Relaxed point defects in Th3SiC (Cmcm)

Each is one defect in a periodic cell, named by the atoms that it adds and removes. Nearby atoms may have rearranged, and its site needn't be the most stable one. Unless it was free, the lattice is the bulk crystal's, which may come from another functional.

One interstitial He atom (C10HeSi10Th30), relaxed in PBEsol with the lattice free:
51
Lattice="0 0 9.8926 9.7532 -6.0013 0 19.5061 -0.0006 0" pbc="T T T"
C 11.724 -0.009 0.033
C 15.554 -0.009 0.033
Th 13.639 -1.711 0.347
Th 5.846 -1.645 0.512
Th 9.772 -1.632 0.503
Th 17.507 -1.632 0.502
Th 21.434 -1.646 0.512
Th 9.757 -5.333 2.473
Th 13.64 -5.345 2.473
Th 17.522 -5.333 2.473
Th 21.317 -5.223 2.473
Th 25.466 -5.226 2.473
Si 11.729 -2.976 2.473
Si 15.549 -2.974 2.473
Si 23.393 -3.016 2.473
Si 7.847 -2.917 2.473
Si 19.431 -2.915 2.473
He 13.633 -0.575 2.473
Th 5.846 -1.645 4.435
Th 9.772 -1.632 4.444
Th 17.507 -1.632 4.445
Th 21.434 -1.646 4.434
Th 13.639 -1.711 4.6
C 3.886 -0.032 4.949
C 11.724 -0.009 4.913
C 15.554 -0.009 4.913
C 7.795 -0.014 4.955
C 19.485 -0.014 4.955
Th 11.688 -4.405 5.446
Th 15.591 -4.406 5.446
Th 23.393 -4.361 5.431
Th 7.805 -4.378 5.462
Th 19.474 -4.378 5.462
Si 5.841 -3.068 7.419
Si 13.64 -3.08 7.419
Si 21.439 -3.069 7.419
Si 9.758 -3.048 7.419
Si 17.521 -3.049 7.419
Th 3.887 -0.724 7.419
Th 7.794 -0.714 7.419
Th 11.698 -0.668 7.419
Th 15.581 -0.668 7.419
Th 19.486 -0.715 7.419
Th 7.805 -4.378 9.377
Th 11.688 -4.405 9.393
Th 15.591 -4.406 9.393
Th 19.474 -4.378 9.377
Th 23.393 -4.361 9.407
C 3.886 -0.032 9.89
C 7.795 -0.014 9.884
C 19.485 -0.014 9.884
